Relaxed structures from a DFT study of the 180° domain wall on (21-30) in wurtzite Al0.667Sc0.333N

They can include metastable forms and reference structures, such as a clean host or a free molecule. Learned potentials proposed many of the starting structures, and made any amorphous part.

The alloy with the wall at one place (Al72N108Sc36), relaxed in r2SCAN+rVV10:
216
Lattice="10.0306 0 -0.0073 0 8.6201 -0.0072 -0.021 3.0526 28.8849" pbc="T T T"
N 7.583 0.321 0.249
Al 9.605 0.273 0.271
N 2.655 0.054 0.352
Sc 4.767 0.108 0.426
N 0.162 2.011 0.623
Al 7.057 2.093 0.723
Sc 2.29 1.993 0.765
N 5.093 2.083 0.899
Al 9.657 5.76 1.349
N 7.737 5.571 1.351
Al 4.556 5.807 1.596
N 2.669 5.936 1.582
N 0.08 7.604 1.605
Sc 7.269 7.545 1.82
Al 2.046 7.642 1.797
N 5.21 7.495 2.038
N 7.521 2.668 2.487
Sc 9.629 2.722 2.466
Al 4.634 2.656 2.635
N 2.748 2.583 2.7
N 0.182 4.665 2.741
Al 7.03 4.513 2.78
N 5.08 4.521 2.926
Sc 2.229 4.569 2.96
N 2.606 8.238 3.594
Sc 9.757 8.269 3.609
Al 4.577 8.216 3.658
N 7.679 8.296 3.721
Al 7.073 1.454 3.921
Al 2.15 1.418 4.031
N 5.168 1.421 3.989
N 0.276 1.551 4.044
N 7.547 5.25 4.463
Sc 9.652 5.206 4.629
Al 4.61 5.217 4.686
N 2.723 5.351 4.777
Al 7.066 7.016 4.981
N 5.15 7.015 5.061
Al 2.159 7.092 5.105
N 0.291 7.079 5.155
N 7.761 2.098 5.553
Al 4.591 1.985 5.714
Al 9.655 2.067 5.706
N 2.709 1.861 5.771
N 0.167 3.815 6.056
Sc 2.292 3.883 6.142
N 4.937 3.909 6.089
Sc 7.081 3.966 6.053
N 7.752 7.391 6.709
Al 4.605 7.625 6.79
Al 9.652 7.615 6.79
N 2.71 7.66 6.857
N 5.227 0.773 7.006
Sc 7.297 0.782 7.075
Al 2.045 0.806 7.188
N 0.06 0.854 7.176
Al 4.584 4.617 7.893
Sc 9.714 4.574 7.88
N 2.667 4.612 8.047
N 7.633 4.612 7.972
N 0.312 6.512 8.113
Al 2.175 6.444 8.233
N 5.139 6.441 8.227
Al 7.076 6.412 8.18
N 2.582 1.492 8.914
Sc 4.678 1.471 8.871
Al 9.632 1.508 8.959
N 7.692 1.55 8.977
N 5.258 3.422 9.16
Al 2.082 3.325 9.334
Al 7.142 3.333 9.268
N 0.189 3.253 9.375
N 7.671 7.178 9.798
N 2.621 7.046 10.006
Al 4.572 7.061 10.023
Sc 9.746 7.066 9.952
Al 2.111 8.877 10.32
Al 7.121 8.917 10.292
N 0.229 8.996 10.338
N 5.216 8.813 10.426
N 7.642 3.816 11.027
Al 9.615 3.851 11.049
N 2.661 4.011 10.994
Sc 4.707 3.97 11.058
Sc 7.179 5.829 11.308
N 0.175 5.648 11.446
Al 2.111 5.771 11.412
N 5.097 5.95 11.473
Al 9.625 9.492 12.02
N 7.733 9.551 11.95
N 2.728 9.277 12.053
Al 4.612 9.355 12.155
N 0.191 2.606 12.317
Al 7.071 2.631 12.404
Sc 2.249 2.633 12.48
N 5.113 2.555 12.585
N 7.834 6.39 13.115
Al 9.696 6.393 13.11
N 2.615 6.371 13.224
Al 4.543 6.42 13.249
N 0.097 8.238 13.434
Al 2.07 8.21 13.446
Sc 7.25 8.261 13.493
N 5.103 8.2 13.551
N 7.588 3.23 14.088
Sc 9.683 3.261 14.139
Al 4.659 3.333 14.294
N 2.695 3.379 14.383
N 0.126 5.231 14.486
Al 2.073 5.138 14.614
N 5.137 5.159 14.608
Sc 7.251 5.17 14.608
N 2.133 9.004 15.185
Al 5.216 8.779 15.34
Al 0.205 8.884 15.289
N 7.116 8.675 15.485
N 9.585 1.935 15.662
Al 2.813 2.071 15.741
N 4.808 2.032 15.753
Sc 7.486 2.022 15.775
N 2.12 5.613 16.446
Al 5.256 5.777 16.446
Sc 0.015 5.762 16.462
N 4.624 7.537 16.598
N 7.251 5.819 16.654
Sc 2.571 7.604 16.682
N 9.758 7.782 16.795
Al 7.781 7.658 16.868
Sc 0.178 2.619 17.476
N 2.293 2.666 17.472
Al 5.211 2.751 17.536
N 7.104 2.754 17.69
Al 2.776 4.506 17.82
N 4.688 4.56 17.801
N 9.532 4.476 17.94
Al 7.663 4.515 17.992
Sc 5.098 8.281 18.479
N 7.163 8.35 18.508
Al 0.256 8.292 18.591
N 2.217 8.319 18.637
N 9.571 9.971 18.923
Al 2.762 10.147 18.928
N 4.644 10.265 18.933
Al 7.688 10.102 18.974
N 2.276 5.132 19.595
Al 5.198 5.088 19.6
N 7.111 5.029 19.719
Sc 0.183 5.15 19.728
N 4.641 6.859 19.901
Al 2.719 6.992 19.938
Sc 7.668 7.03 20.012
N 9.753 7.152 19.984
N 2.185 10.753 20.608
Al 5.24 10.759 20.652
Sc 0.108 10.645 20.762
N 7.185 10.644 20.776
Al 2.77 3.889 20.998
N 4.685 3.934 21.025
Al 7.658 3.873 21.126
N 9.519 3.906 21.198
N 2.177 7.709 21.646
Al 0.229 7.627 21.755
Sc 5.108 7.603 21.761
N 7.176 7.654 21.933
N 4.559 9.569 21.91
Al 2.684 9.539 21.981
Al 7.754 9.433 22.208
N 9.638 9.329 22.279
N 2.055 4.375 22.694
Al 0.173 4.475 22.824
Al 5.229 4.52 22.77
N 7.142 4.508 22.87
N 9.678 6.293 22.999
Sc 2.615 6.298 23.15
Al 7.738 6.331 23.166
N 4.71 6.257 23.258
N 2.104 10.141 23.704
Sc 5.172 10.086 23.788
Al 0.19 10.114 23.898
N 7.273 10.109 23.931
N 4.512 3.365 24.043
Al 2.639 3.289 24.129
Al 7.794 3.309 24.245
N 9.7 3.323 24.257
Al 5.307 6.942 24.91
N 2.009 6.855 25.002
Sc 10.005 6.944 24.96
N 7.327 6.96 24.987
N 4.674 8.676 25.196
Sc 2.58 8.81 25.235
Al 7.793 8.878 25.305
N 9.71 8.986 25.326
Sc 5.155 3.956 25.888
Al 0.222 3.866 26.033
N 2.159 3.894 25.956
N 7.246 3.886 25.979
Al 2.692 5.716 26.298
N 4.581 5.869 26.254
Al 7.745 5.675 26.448
N 9.629 5.593 26.497
N 2.058 9.625 27.033
Sc 5.225 9.394 27.064
N 7.331 9.416 27.091
Al 0.171 9.519 27.072
N 4.598 11.289 27.321
Al 7.757 11.287 27.345
Al 2.694 11.321 27.371
N 9.666 11.289 27.387
N 2.235 6.306 28.023
Al 0.274 6.287 28.096
N 7.167 6.349 28.131
Sc 4.999 6.423 28.186
Al 7.81 8.098 28.425
N 9.827 8.146 28.414
Sc 2.469 8.318 28.537
N 4.607 8.341 28.686

The alloy with the wall at one place (Al72N108Sc36), relaxed in r2SCAN+rVV10:
216
Lattice="10.0306 0 0 0 8.6202 0 0.023 2.9906 28.8827" pbc="T T T"
N 2.697 0.409 0.206
Al 4.609 0.324 0.294
Al 9.661 0.181 0.358
N 7.751 0.076 0.471
N 0.098 1.947 0.689
Al 2.06 2.105 0.726
N 5.153 2.092 0.75
Sc 7.273 2.018 0.811
N 2.757 5.688 1.429
Al 4.682 5.769 1.44
Sc 9.656 5.876 1.526
N 5.128 7.63 1.601
N 7.545 5.837 1.721
Sc 2.257 7.686 1.748
Al 7.068 7.643 1.821
N 0.197 7.802 1.847
N 2.654 2.669 2.495
Al 4.592 2.746 2.464
Sc 9.745 2.689 2.562
N 7.674 2.82 2.669
Al 2.225 4.536 2.846
N 0.376 4.566 2.874
N 5.114 4.553 2.856
Al 7.049 4.552 2.995
Al 9.61 8.348 3.549
N 7.631 8.452 3.487
Sc 4.768 8.308 3.562
N 2.704 8.298 3.674
Al 2.167 1.468 3.949
N 5.2 1.698 3.914
N 0.295 1.375 3.981
Al 7.098 1.611 3.988
Al 4.585 5.135 4.62
N 7.724 4.992 4.705
Sc 9.808 5.145 4.727
N 2.628 5.201 4.668
N 5.27 6.844 4.9
Sc 7.322 6.995 4.99
Al 2.068 7.103 4.981
N 0.061 7.203 5.022
Al 4.616 2.174 5.641
N 2.674 2.107 5.673
Sc 9.723 2.036 5.806
N 7.648 2.093 5.758
N 5.169 3.962 6.019
Al 2.184 3.901 6.091
Al 7.098 3.9 6.096
N 0.318 3.92 6.263
Sc 4.735 7.613 6.713
N 2.653 7.734 6.654
N 5.28 0.953 6.897
Al 9.614 7.639 6.851
N 7.666 7.669 6.956
Al 2.114 0.877 7.085
Al 7.149 0.886 7.133
N 0.204 9.355 7.331
N 2.777 4.379 7.81
Al 4.662 4.506 7.777
N 7.71 4.546 7.822
Al 9.615 4.524 7.867
N 0.129 6.315 8.075
Sc 2.206 6.327 8.121
N 5.166 6.273 8.249
Al 7.103 6.346 8.242
N 2.657 1.557 8.749
Sc 4.734 1.498 8.784
N 7.657 1.48 8.912
Al 9.599 1.489 8.955
N 5.339 3.402 9.098
Al 2.049 3.286 9.194
Al 7.192 3.338 9.225
N 0.12 3.314 9.262
Al 4.645 6.93 9.961
N 7.617 6.968 9.976
Sc 9.664 6.995 9.967
N 2.708 6.868 10.055
N 5.239 8.691 10.187
Al 7.141 8.801 10.275
Sc 2.168 8.88 10.275
N 0.074 8.989 10.382
Sc 4.632 3.971 10.926
N 2.535 3.88 10.975
N 7.708 3.922 10.999
Al 9.628 3.879 11.039
Al 2.055 5.665 11.346
N 5.256 5.854 11.338
N 0.137 5.635 11.414
Al 7.158 5.748 11.364
N 2.758 9.629 12.031
Sc 4.85 9.422 12.092
N 7.601 9.453 12.088
Al 9.573 9.519 12.081
N 0.134 2.654 12.414
Al 2.084 2.675 12.378
N 5.28 2.736 12.359
Al 7.159 2.727 12.388
N 2.17 6.302 13.108
Al 0.217 6.322 13.162
N 7.371 6.355 13.178
Sc 5.201 6.396 13.314
Al 7.822 8.14 13.538
N 9.803 8.201 13.502
Sc 2.517 8.29 13.56
N 4.604 8.27 13.78
Al 0.247 3.223 14.215
N 7.244 3.382 14.165
N 2.265 3.095 14.261
Sc 5.11 3.252 14.32
N 9.782 5.043 14.485
Al 7.84 5.108 14.538
Sc 2.589 5.087 14.708
N 4.66 5.157 14.858
N 7.161 8.651 15.225
Al 0.198 8.883 15.284
Al 5.277 8.745 15.435
N 9.696 2.049 15.536
N 2.063 8.937 15.455
Sc 7.641 2.024 15.661
Al 2.794 2.001 15.778
N 4.746 1.897 15.897
N 7.331 5.684 16.381
Sc 0.033 5.737 16.459
Al 5.348 5.708 16.504
N 2.091 5.652 16.639
N 9.614 7.735 16.616
Al 7.722 7.587 16.675
Sc 2.747 7.595 16.841
N 4.864 7.525 16.856
Sc 0.222 2.643 17.491
N 2.326 2.647 17.53
Al 5.247 2.635 17.588
N 7.172 2.687 17.599
Al 2.797 4.448 17.903
N 4.716 4.491 17.853
Al 7.736 4.469 17.865
N 9.604 4.492 18.026
N 7.271 8.307 18.386
Al 5.351 8.238 18.539
Sc 0.105 8.227 18.569
N 2.191 8.335 18.664
N 4.708 10.001 18.94
Al 7.736 10.072 18.928
Al 2.804 10.078 18.969
N 9.62 10.145 19.083
N 7.108 5.031 19.514
N 2.205 4.965 19.637
Al 5.256 5.057 19.581
Al 0.294 5.039 19.677
N 9.698 6.784 19.968
Sc 2.804 6.95 20.037
N 4.979 6.991 19.991
Sc 7.578 6.955 19.978
N 7.103 10.473 20.647
N 2.22 10.628 20.734
Al 5.236 10.598 20.665
Al 0.303 10.698 20.734
N 4.668 3.794 20.883
Al 2.742 3.82 21.042
Sc 7.78 3.8 21.012
N 9.881 3.887 21.125
Sc 0.14 7.591 21.787
Al 5.327 7.656 21.805
N 2.217 7.653 21.874
N 7.254 7.629 21.971
N 9.612 9.561 22.034
Al 2.811 9.436 22.139
N 4.717 9.455 22.118
Al 7.729 9.47 22.098
N 2.286 4.506 22.844
Sc 5.152 4.505 22.78
N 7.23 4.566 22.837
Al 0.313 4.511 22.87
N 4.616 6.465 23.053
Al 7.814 6.303 23.233
Al 2.744 6.396 23.172
N 9.732 6.261 23.296
N 7.189 10.2 23.766
Sc 0.232 10.075 23.9
N 2.305 10.053 23.864
Al 5.257 10.095 23.878
Al 2.788 3.226 24.243
Al 7.771 3.353 24.178
N 4.663 3.215 24.332
N 9.68 3.389 24.251
N 7.225 6.814 24.926
N 2.262 7.029 24.904
Al 0.314 6.92 24.955
Sc 5.153 6.93 24.98
Sc 7.732 8.77 25.233
Al 2.771 8.848 25.287
N 4.689 8.934 25.302
N 9.829 8.695 25.408
N 7.162 3.947 25.854
N 2.151 3.674 25.952
Al 0.265 3.815 25.986
Al 5.275 3.836 26.008
N 9.794 5.627 26.237
Al 7.825 5.652 26.251
Sc 2.629 5.641 26.451
N 4.691 5.569 26.508
N 7.041 9.407 26.999
Al 0.318 9.425 27.106
N 2.276 9.378 27.126
Al 5.195 9.439 27.051
Al 2.788 11.224 27.357
N 4.763 11.248 27.399
N 9.817 11.235 27.383
Sc 7.684 11.26 27.363
N 7.317 6.213 27.993
Al 5.318 6.244 28.126
Sc 0.03 6.404 28.129
N 2.159 6.434 28.292
N 9.581 8.374 28.443
Al 2.848 8.132 28.503
N 4.857 8.107 28.468
Sc 7.466 8.214 28.551

The alloy with the wall at one place (Al72N108Sc36), relaxed in r2SCAN+rVV10:
216
Lattice="10.0306 0 0 0 8.6202 0 0.023 2.9906 28.8827" pbc="T T T"
N 2.695 0.41 0.207
Al 4.607 0.326 0.295
Al 9.661 0.183 0.36
N 7.751 0.077 0.472
N 0.097 1.949 0.691
Al 2.058 2.107 0.728
Sc 7.27 2.019 0.813
N 5.15 2.094 0.751
N 2.754 5.69 1.43
Al 4.679 5.772 1.441
Sc 9.654 5.879 1.527
N 5.125 7.633 1.602
N 7.542 5.84 1.722
Al 7.066 7.646 1.822
Sc 2.255 7.689 1.752
N 0.195 7.804 1.85
N 2.65 2.672 2.497
Al 4.588 2.75 2.464
Sc 9.742 2.693 2.563
N 7.67 2.824 2.669
Al 2.222 4.54 2.849
N 0.373 4.57 2.876
N 5.11 4.556 2.857
Al 7.046 4.556 2.995
N 7.627 8.457 3.487
Sc 4.764 8.313 3.562
Al 9.606 8.352 3.552
N 2.701 8.302 3.678
N 5.196 1.703 3.914
N 0.29 1.379 3.984
Al 2.162 1.473 3.952
Al 7.095 1.616 3.989
Al 4.579 5.14 4.621
N 7.719 4.998 4.704
N 2.623 5.207 4.672
Sc 9.803 5.15 4.729
N 5.265 6.848 4.899
Sc 7.318 7 4.991
Al 2.061 7.109 4.985
N 0.056 7.208 5.027
Al 4.609 2.181 5.638
N 2.668 2.114 5.676
Sc 9.718 2.043 5.81
N 7.643 2.1 5.757
N 5.162 3.968 6.021
Al 2.178 3.907 6.098
Al 7.091 3.907 6.094
N 0.313 3.927 6.266
Sc 4.725 7.62 6.708
N 2.643 7.74 6.66
N 5.274 0.958 6.891
Al 9.609 7.646 6.858
N 7.661 7.677 6.955
Al 2.106 0.885 7.089
Al 7.143 0.893 7.13
N 0.196 9.364 7.339
N 2.771 4.383 7.821
Al 4.655 4.513 7.778
N 7.701 4.556 7.817
Al 9.606 4.532 7.867
N 0.123 6.321 8.083
Sc 2.199 6.332 8.129
N 5.155 6.283 8.244
Al 7.099 6.356 8.241
Sc 4.729 1.507 8.774
N 2.652 1.566 8.752
N 7.64 1.49 8.91
Al 9.579 1.497 8.964
N 5.329 3.41 9.105
Al 2.036 3.293 9.21
Al 7.186 3.353 9.222
N 0.114 3.324 9.262
Al 4.63 6.937 9.952
N 7.623 6.979 9.97
Sc 9.673 6.996 9.981
N 2.677 6.874 10.07
N 5.221 8.7 10.182
Al 7.129 8.806 10.27
Sc 2.134 8.895 10.267
N 0.044 8.998 10.392
Sc 4.599 3.975 10.922
N 2.486 3.866 11.009
N 7.731 3.939 10.975
Al 9.656 3.888 11.043
N 5.288 5.845 11.297
Al 7.15 5.753 11.349
Al 2.047 5.675 11.411
N 0.143 5.666 11.493
Sc 4.768 9.466 12.056
N 7.577 9.451 12.085
Al 9.533 9.467 12.129
N 2.707 9.607 12.058
Al 7.167 2.735 12.342
N 5.319 2.761 12.351
N 0.093 2.647 12.453
Al 2.046 2.67 12.468
N 2.69 6.256 13.08
N 7.604 6.379 13.14
Sc 4.748 6.339 13.207
Al 9.559 6.357 13.161
N 0.029 8.197 13.462
Sc 2.189 8.226 13.465
Al 7.112 8.197 13.498
N 5.121 8.28 13.677
Al 9.507 3.3 14.118
N 7.559 3.388 14.082
N 2.744 3.073 14.219
Sc 4.866 3.216 14.282
N 10.035 5.064 14.459
Sc 2.135 4.983 14.594
Al 7.181 5.171 14.588
N 5.259 5.152 14.806
N 7.21 8.654 15.306
Al 0.183 8.91 15.257
N 2.111 8.926 15.397
N 9.645 2.058 15.526
Al 5.319 8.717 15.482
Sc 7.56 2.02 15.701
Al 2.858 1.964 15.769
N 4.84 1.871 15.916
Sc 9.977 5.727 16.439
N 7.402 5.718 16.468
N 2.085 5.602 16.566
Al 5.391 5.722 16.561
N 9.678 7.753 16.627
Al 7.792 7.611 16.715
Sc 2.703 7.552 16.803
N 4.827 7.507 16.857
Sc 0.237 2.631 17.453
N 2.352 2.621 17.505
Al 5.26 2.635 17.61
N 7.174 2.7 17.636
N 4.715 4.49 17.848
Al 2.792 4.438 17.863
Al 7.766 4.461 17.911
N 9.627 4.469 18.035
N 7.268 8.313 18.399
Al 5.342 8.235 18.541
Sc 0.132 8.228 18.584
N 2.21 8.318 18.648
N 4.713 9.996 18.949
Al 7.751 10.072 18.943
Al 2.812 10.065 18.96
N 9.635 10.146 19.075
N 7.109 5.029 19.539
N 2.217 4.955 19.615
Al 5.255 5.052 19.588
Al 0.308 5.029 19.674
N 9.704 6.775 19.969
Sc 2.811 6.939 20.031
N 4.982 6.985 19.992
Sc 7.584 6.955 19.985
N 7.111 10.472 20.658
N 2.225 10.62 20.726
Al 5.243 10.593 20.671
Al 0.31 10.695 20.728
N 4.669 3.788 20.884
Al 2.745 3.813 21.03
Sc 7.79 3.796 21.027
N 9.892 3.883 21.128
Sc 0.146 7.585 21.788
Al 5.33 7.652 21.807
N 2.222 7.647 21.869
N 7.257 7.626 21.975
N 9.618 9.555 22.031
Al 2.814 9.431 22.136
N 4.72 9.451 22.121
Al 7.736 9.466 22.104
N 2.292 4.502 22.838
Sc 5.153 4.501 22.781
N 7.231 4.563 22.845
Al 0.32 4.508 22.872
N 4.62 6.462 23.054
Al 7.817 6.3 23.237
Al 2.748 6.392 23.17
N 9.735 6.256 23.298
N 7.194 10.197 23.771
N 2.307 10.049 23.862
Sc 0.234 10.072 23.898
Al 5.261 10.091 23.881
Al 2.791 3.223 24.241
Al 7.774 3.35 24.184
N 4.666 3.211 24.334
N 9.683 3.386 24.252
N 7.227 6.813 24.929
N 2.264 7.026 24.902
Al 0.317 6.918 24.956
Sc 5.155 6.928 24.981
Sc 7.736 8.767 25.238
Al 2.772 8.846 25.287
N 4.69 8.932 25.304
N 9.833 8.693 25.409
N 7.163 3.945 25.858
N 2.152 3.672 25.95
Al 0.267 3.814 25.987
Al 5.276 3.834 26.01
N 9.795 5.625 26.239
Al 7.826 5.65 26.254
Sc 2.63 5.64 26.452
N 4.692 5.568 26.509
N 7.04 9.406 27.002
Al 0.319 9.425 27.108
N 2.277 9.377 27.126
Al 5.195 9.439 27.053
Al 2.787 11.224 27.358
N 4.762 11.248 27.401
N 9.818 11.235 27.385
Sc 7.685 11.259 27.367
N 7.316 6.213 27.995
Al 5.317 6.245 28.128
Sc 0.03 6.404 28.131
N 2.159 6.435 28.293
N 9.58 8.375 28.445
Al 2.847 8.133 28.505
N 4.855 8.107 28.47
Sc 7.465 8.214 28.553

The alloy with the wall at one place (Al72N108Sc36), relaxed in r2SCAN+rVV10:
216
Lattice="10.0306 0 0 0 8.6202 0 0.023 2.9906 28.8827" pbc="T T T"
N 2.693 0.412 0.206
Al 4.605 0.327 0.295
Al 9.658 0.184 0.36
N 7.748 0.078 0.472
N 0.096 1.95 0.691
Al 2.057 2.108 0.729
Sc 7.268 2.02 0.813
N 5.149 2.095 0.751
N 2.754 5.691 1.431
Al 4.679 5.772 1.442
Sc 9.651 5.88 1.53
N 5.124 7.633 1.601
N 7.54 5.841 1.725
Sc 2.254 7.689 1.749
Al 7.064 7.647 1.822
N 0.194 7.805 1.848
N 2.65 2.672 2.497
Al 4.588 2.749 2.465
Sc 9.74 2.692 2.563
N 7.669 2.823 2.669
Al 2.222 4.539 2.848
N 0.373 4.569 2.876
N 5.109 4.555 2.859
Al 7.044 4.555 2.996
Al 9.606 8.351 3.549
N 7.627 8.457 3.486
Sc 4.763 8.312 3.561
N 2.7 8.301 3.674
N 5.196 1.701 3.915
N 0.291 1.378 3.981
Al 2.163 1.471 3.95
Al 7.094 1.614 3.988
Al 4.58 5.137 4.623
N 7.719 4.995 4.705
Sc 9.804 5.148 4.727
N 2.624 5.205 4.671
N 5.266 6.846 4.897
Sc 7.318 6.998 4.987
Al 2.063 7.107 4.98
N 0.057 7.206 5.021
Al 4.611 2.178 5.641
N 2.67 2.111 5.674
Sc 9.718 2.04 5.805
N 7.643 2.097 5.756
N 5.163 3.965 6.025
Al 2.181 3.903 6.094
Al 7.092 3.903 6.095
N 0.315 3.923 6.262
Sc 4.729 7.616 6.707
N 2.647 7.739 6.653
Al 9.609 7.643 6.85
N 5.276 0.955 6.895
N 7.662 7.673 6.951
Al 2.108 0.881 7.087
Al 7.144 0.889 7.129
N 0.199 9.36 7.329
N 2.775 4.378 7.815
Al 4.659 4.509 7.787
N 7.7 4.548 7.82
Al 9.607 4.526 7.862
N 0.122 6.316 8.072
Sc 2.198 6.328 8.116
N 5.161 6.28 8.244
Al 7.102 6.352 8.239
Sc 4.73 1.501 8.779
N 2.654 1.56 8.752
N 7.644 1.484 8.907
Al 9.589 1.491 8.953
N 5.326 3.404 9.121
Al 2.047 3.292 9.204
Al 7.185 3.343 9.227
N 0.119 3.319 9.255
N 2.681 6.872 10.048
Al 4.631 6.933 9.951
N 7.628 6.976 9.967
Sc 9.681 6.989 9.969
N 5.216 8.701 10.2
Al 7.127 8.803 10.27
Sc 2.161 8.888 10.276
N 0.066 8.986 10.371
N 2.513 3.868 10.997
N 7.718 3.928 10.985
Al 9.644 3.88 11.027
Sc 4.629 3.957 10.958
Al 7.147 5.748 11.343
N 5.287 5.845 11.298
Al 2.067 5.68 11.394
N 0.157 5.65 11.474
N 7.582 9.445 12.071
Sc 4.804 9.457 12.096
Al 9.53 9.463 12.086
N 2.733 9.601 12.077
N 0.095 2.632 12.411
Al 2.031 2.668 12.421
Al 7.183 2.729 12.388
N 5.326 2.762 12.436
N 2.728 6.308 13.046
Al 9.549 6.326 13.13
N 7.598 6.353 13.134
Sc 4.793 6.354 13.218
N 0.034 8.173 13.418
Sc 2.153 8.239 13.487
Al 7.136 8.195 13.518
N 5.243 8.286 13.736
Al 9.597 3.279 14.113
N 7.685 3.358 14.114
N 2.603 3.099 14.199
Sc 4.708 3.181 14.345
N 0.031 5.074 14.44
Sc 2.136 5.046 14.554
Al 7.186 5.126 14.58
N 5.255 5.108 14.793
Al 9.616 8.819 15.144
N 7.729 8.683 15.198
N 2.73 8.915 15.346
Al 4.663 8.823 15.437
N 0.053 2.012 15.472
Al 2.053 2.004 15.638
Sc 7.332 2.01 15.695
N 5.249 1.913 15.882
Sc 10.005 5.707 16.432
N 2.094 5.569 16.541
Al 5.364 5.737 16.537
N 7.391 5.732 16.453
Al 7.805 7.6 16.712
N 9.793 7.726 16.656
Sc 2.631 7.528 16.845
N 4.792 7.51 16.845
Sc 0.091 2.636 17.536
N 2.218 2.606 17.486
Al 5.322 2.652 17.601
N 7.285 2.723 17.667
Al 2.766 4.398 17.841
N 4.708 4.476 17.833
Al 7.766 4.51 17.922
N 9.621 4.517 18.059
N 7.265 8.322 18.37
Al 5.33 8.247 18.499
Sc 0.13 8.218 18.622
N 2.197 8.322 18.683
N 4.704 10.021 18.911
Al 2.786 10.081 18.925
Al 7.745 10.062 18.973
N 9.615 10.117 19.14
N 7.089 5.048 19.544
N 2.22 4.962 19.605
Al 5.236 5.06 19.577
Al 0.312 5.048 19.696
N 9.679 6.777 20.003
Sc 2.821 6.946 20.047
N 4.985 7.006 19.982
Sc 7.56 6.971 19.991
N 7.088 10.472 20.668
N 2.226 10.628 20.721
Al 5.221 10.598 20.66
Al 0.313 10.699 20.761
N 4.662 3.796 20.879
Al 2.741 3.821 21.028
Sc 7.783 3.801 21.02
N 9.889 3.889 21.136
Sc 0.137 7.595 21.808
Al 5.324 7.663 21.808
N 2.214 7.653 21.878
N 7.249 7.634 21.984
Al 2.807 9.438 22.136
N 4.71 9.458 22.117
Al 7.725 9.474 22.117
N 9.609 9.566 22.059
N 2.287 4.508 22.839
Sc 5.149 4.505 22.777
N 7.228 4.565 22.841
Al 0.314 4.514 22.88
N 4.614 6.466 23.05
Al 7.811 6.302 23.24
Al 2.742 6.397 23.175
N 9.728 6.26 23.308
N 7.182 10.203 23.779
Sc 0.233 10.08 23.918
N 2.305 10.055 23.864
Al 5.252 10.098 23.881
Al 2.787 3.229 24.242
Al 7.768 3.355 24.185
N 4.662 3.219 24.333
N 9.676 3.393 24.259
N 7.22 6.814 24.932
N 2.261 7.029 24.907
Al 0.313 6.921 24.964
Sc 5.149 6.931 24.98
Sc 7.729 8.769 25.24
Al 2.769 8.85 25.289
N 4.686 8.935 25.304
N 9.827 8.694 25.418
N 7.158 3.95 25.859
N 2.148 3.676 25.952
Al 0.263 3.819 25.992
Al 5.272 3.839 26.01
N 9.791 5.629 26.244
Al 7.822 5.654 26.257
Sc 2.627 5.643 26.455
N 4.689 5.572 26.511
N 7.037 9.408 27.004
Al 0.316 9.427 27.113
N 2.274 9.38 27.128
Al 5.192 9.441 27.054
Al 2.785 11.226 27.358
N 9.815 11.236 27.386
N 4.76 11.25 27.4
Sc 7.682 11.261 27.366
N 7.313 6.216 27.997
Al 5.314 6.247 28.129
Sc 0.028 6.407 28.135
N 2.156 6.437 28.295
N 9.577 8.377 28.449
Al 2.845 8.134 28.506
N 4.853 8.109 28.47
Sc 7.462 8.216 28.556
